Relaxed structures from a DFT study of the etch step *HfF4 + HF(g) → *HfF4-F + H (on 1 O) (HF splitting its H-F bond) on amorphous HfO2 with 6.7 F per nm²

They can include metastable forms and reference structures, such as a clean host or a free molecule. Learned potentials proposed many of the starting structures, and made any amorphous part.

A slab (F9H7Hf28O55), relaxed in r2SCAN+rVV10 with the first 49 atoms held:
99
Lattice="11.0452 0 0 -0.3012 10.8186 0 0 0 25" pbc="T T F"
H 3.936 6.808 6
O 4.147 7.473 6.655
H 0.503 1.544 7.021
H 2.618 3.776 7.005
O 1.034 0.885 7.479
O 1.971 3.436 7.627
H 6.892 8.544 7.691
O 1.544 9.102 7.87
O 9.528 8.735 8.066
Hf 3.057 7.979 8.209
H 4.377 10.627 8.22
O 2.018 6.307 8.3
O 4.565 9.685 8.312
O 6.901 8.257 8.61
Hf -0.088 9.996 8.559
O 10.165 4.413 8.75
Hf 2.333 1.742 8.914
O 4.261 1.958 8.916
Hf 1.026 4.792 8.981
H 6.879 6.044 8.958
O 9.872 0.572 9.287
O 6.962 5.309 9.578
O 7.571 2.533 9.751
Hf 8.725 8.243 9.782
O 1.72 0.124 9.932
Hf 5.617 9.168 10.042
O 1.548 3.061 10.13
Hf 8.717 4.309 10.109
O 3.958 7.954 10.117
Hf 5.618 2.347 10.356
O 9.403 6.454 10.389
O 10.53 9.066 10.431
O 5.564 0.263 10.567
Hf 8.797 1.012 10.78
O 7.66 9.826 10.836
O 0.983 5.385 10.872
O 5.046 4.194 10.951
O 6.887 7.56 10.973
O 9.74 2.813 11.216
Hf 6.206 5.764 11.69
O 1.466 8.172 11.661
Hf 0.733 10.249 11.7
Hf -0.152 6.857 11.828
Hf 0.517 3.438 11.92
O 7.726 4.499 11.956
O 4.279 2.079 12.061
O 6.846 1.814 12.203
Hf 3.387 7.977 12.179
O 5.192 9.052 12.168
O 9.966 0.185 12.255
O 0.994 1.504 12.343
O 4.189 6.147 12.362
O 10.29 5.047 12.606
O 2.793 10.202 12.583
Hf 5.137 0.305 12.658
Hf 7.386 8.708 12.737
Hf 4.021 3.967 12.798
O 9.409 8.123 12.804
O 2.038 4.134 13.176
O 6.858 6.837 13.392
O 6.688 10.447 13.515
Hf 7.368 3.166 13.625
O 5.764 4.368 13.662
O 0.435 9.902 13.72
O 0.394 6.866 13.929
Hf 10.763 1.078 13.982
O -0.045 3.159 14.236
O 2.967 8.101 14.231
O 8.814 1.785 14.299
O 3.769 2.781 14.521
O 4.453 0.144 14.591
Hf 10.283 5.137 14.589
O 8.295 4.738 14.752
Hf 10.141 8.612 14.753
Hf 2.226 10.116 14.767
O 7.893 8.685 14.901
O 1.546 1.208 15.012
Hf 1.9 3.344 15.116
Hf 7.881 0.205 15.16
O 6.445 1.801 15.169
Hf 7.498 6.618 15.247
O 9.58 10.526 15.324
O 3.292 5.223 15.381
Hf 1.897 6.867 15.403
O 9.485 6.825 15.614
F 5.487 7.182 15.748
O 0.827 5.042 15.839
Hf 4.549 1.67 15.943
O 0.949 8.628 15.86
F 3.268 0.033 16.63
F 5.186 3.63 16.681
Hf 4.627 5.575 16.775
F 2.831 2.701 16.87
F 6.775 5.626 16.927
F 3.167 7.129 17.039
F 7.004 10.691 17.087
H 6.34 0.544 17.619
F 5.506 1.108 17.824
F 4.226 5.345 18.608

A slab (F9H7Hf28O55), relaxed in r2SCAN+rVV10 with the first 49 atoms held:
99
Lattice="11.0452 0 0 -0.3012 10.8186 0 0 0 25" pbc="T T F"
H 3.936 6.808 6
O 4.147 7.473 6.655
H 0.503 1.544 7.021
H 2.618 3.776 7.005
O 1.034 0.885 7.479
O 1.971 3.436 7.627
H 6.892 8.544 7.691
O 1.544 9.102 7.87
O 9.528 8.735 8.066
Hf 3.057 7.979 8.209
H 4.377 10.627 8.22
O 2.018 6.307 8.3
O 4.565 9.685 8.312
O 6.901 8.257 8.61
Hf -0.088 9.996 8.559
O 10.165 4.413 8.75
Hf 2.333 1.742 8.914
O 4.261 1.958 8.916
Hf 1.026 4.792 8.981
H 6.879 6.044 8.958
O 9.872 0.572 9.287
O 6.962 5.309 9.578
O 7.571 2.533 9.751
Hf 8.725 8.243 9.782
O 1.72 0.124 9.932
Hf 5.617 9.168 10.042
O 1.548 3.061 10.13
Hf 8.717 4.309 10.109
O 3.958 7.954 10.117
Hf 5.618 2.347 10.356
O 9.403 6.454 10.389
O 10.53 9.066 10.431
O 5.564 0.263 10.567
Hf 8.797 1.012 10.78
O 7.66 9.826 10.836
O 0.983 5.385 10.872
O 5.046 4.194 10.951
O 6.887 7.56 10.973
O 9.74 2.813 11.216
Hf 6.206 5.764 11.69
O 1.466 8.172 11.661
Hf 0.733 10.249 11.7
Hf -0.152 6.857 11.828
Hf 0.517 3.438 11.92
O 7.726 4.499 11.956
O 4.279 2.079 12.061
O 6.846 1.814 12.203
Hf 3.387 7.977 12.179
O 5.192 9.052 12.168
O 9.955 0.183 12.258
O 0.981 1.499 12.354
O 4.19 6.14 12.37
Hf 5.168 0.315 12.644
O 10.293 5.043 12.605
O 2.778 10.204 12.576
Hf 7.395 8.699 12.736
Hf 4.045 3.945 12.849
O 9.405 8.122 12.815
O 2.06 4.072 13.185
O 6.868 6.829 13.389
O 6.728 10.461 13.488
Hf 7.419 3.179 13.597
O 5.787 4.363 13.68
O 0.419 9.904 13.727
O 0.395 6.865 13.919
Hf 10.748 1.068 13.995
O -0.054 3.156 14.244
O 2.968 8.102 14.224
O 8.817 1.765 14.319
O 4.494 0.076 14.552
Hf 10.293 5.142 14.59
O 3.772 2.683 14.664
Hf 2.237 10.108 14.743
O 8.309 4.739 14.76
Hf 10.139 8.616 14.769
O 7.86 8.682 14.919
O 6.468 1.882 14.994
O 1.516 1.197 15.052
Hf 1.888 3.303 15.143
Hf 7.829 0.19 15.165
Hf 7.492 6.608 15.248
O 3.314 5.203 15.307
Hf 1.902 6.855 15.391
O 9.538 10.512 15.36
O 9.482 6.831 15.616
F 5.477 7.149 15.735
O 0.837 5.056 15.825
Hf 4.765 1.53 15.933
O 0.949 8.613 15.852
F 5.204 3.581 16.639
F 2.995 10.799 16.58
F 6.467 0.098 16.7
Hf 4.623 5.52 16.731
F 6.768 5.6 16.92
F 3.164 7.063 17.035
F 2.469 2.996 17.102
H 3.404 2.332 17.903
F 4.224 1.786 18.081
F 4.193 5.226 18.554

A slab (F9H7Hf28O55), relaxed in r2SCAN+rVV10 with the first 49 atoms held:
99
Lattice="11.0452 0 0 -0.3012 10.8186 0 0 0 25" pbc="T T F"
H 3.936 6.808 6
O 4.147 7.473 6.655
H 0.503 1.544 7.021
H 2.618 3.776 7.005
O 1.034 0.885 7.479
O 1.971 3.436 7.627
H 6.892 8.544 7.691
O 1.544 9.102 7.87
O 9.528 8.735 8.066
Hf 3.057 7.979 8.209
H 4.377 10.627 8.22
O 2.018 6.307 8.3
O 4.565 9.685 8.312
O 6.901 8.257 8.61
Hf -0.088 9.996 8.559
O 10.165 4.413 8.75
Hf 2.333 1.742 8.914
O 4.261 1.958 8.916
Hf 1.026 4.792 8.981
H 6.879 6.044 8.958
O 9.872 0.572 9.287
O 6.962 5.309 9.578
O 7.571 2.533 9.751
Hf 8.725 8.243 9.782
O 1.72 0.124 9.932
Hf 5.617 9.168 10.042
O 1.548 3.061 10.13
Hf 8.717 4.309 10.109
O 3.958 7.954 10.117
Hf 5.618 2.347 10.356
O 9.403 6.454 10.389
O 10.53 9.066 10.431
O 5.564 0.263 10.567
Hf 8.797 1.012 10.78
O 7.66 9.826 10.836
O 0.983 5.385 10.872
O 5.046 4.194 10.951
O 6.887 7.56 10.973
O 9.74 2.813 11.216
Hf 6.206 5.764 11.69
O 1.466 8.172 11.661
Hf 0.733 10.249 11.7
Hf -0.152 6.857 11.828
Hf 0.517 3.438 11.92
O 7.726 4.499 11.956
O 4.279 2.079 12.061
O 6.846 1.814 12.203
Hf 3.387 7.977 12.179
O 5.192 9.052 12.168
O 9.95 0.19 12.261
O 4.189 6.132 12.347
O 0.993 1.485 12.399
Hf 5.199 0.333 12.643
O 10.292 5.044 12.589
O 2.772 10.184 12.57
Hf 7.386 8.687 12.746
O 9.391 8.12 12.813
Hf 4.015 3.982 12.882
O 2.037 4.022 13.194
O 6.826 6.821 13.405
O 6.753 10.465 13.462
Hf 7.414 3.169 13.592
O 5.778 4.326 13.716
O 0.427 9.883 13.708
O 0.384 6.889 13.91
Hf 10.711 1.081 13.973
O 3.042 8.101 14.217
O 8.807 1.745 14.314
O -0.04 3.166 14.263
O 4.502 0.007 14.54
Hf 10.284 5.145 14.57
O 8.323 4.726 14.693
Hf 2.287 9.989 14.683
O 3.742 2.693 14.847
Hf 10.14 8.582 14.759
O 6.449 1.83 14.928
O 7.829 8.682 14.917
O 3.342 5.276 15.049
O 1.514 1.035 15.119
Hf 7.843 0.144 15.161
Hf 1.888 3.495 15.319
Hf 7.421 6.53 15.251
O 9.557 10.497 15.341
Hf 1.963 6.833 15.388
O 9.424 6.817 15.601
O 0.82 5.188 15.831
O 1.015 8.63 15.821
Hf 4.802 1.459 15.933
F 5.476 6.98 15.92
H 1.304 1.146 16.071
F 6.669 5.111 16.606
F 3.353 0.109 16.656
F 6.494 0.088 16.711
F 0.873 2.615 16.803
Hf 4.557 5.181 16.768
F 5.21 3.141 17.105
F 3.086 6.779 17.084
F 2.928 3.99 17.166
F 4.787 5.618 18.593
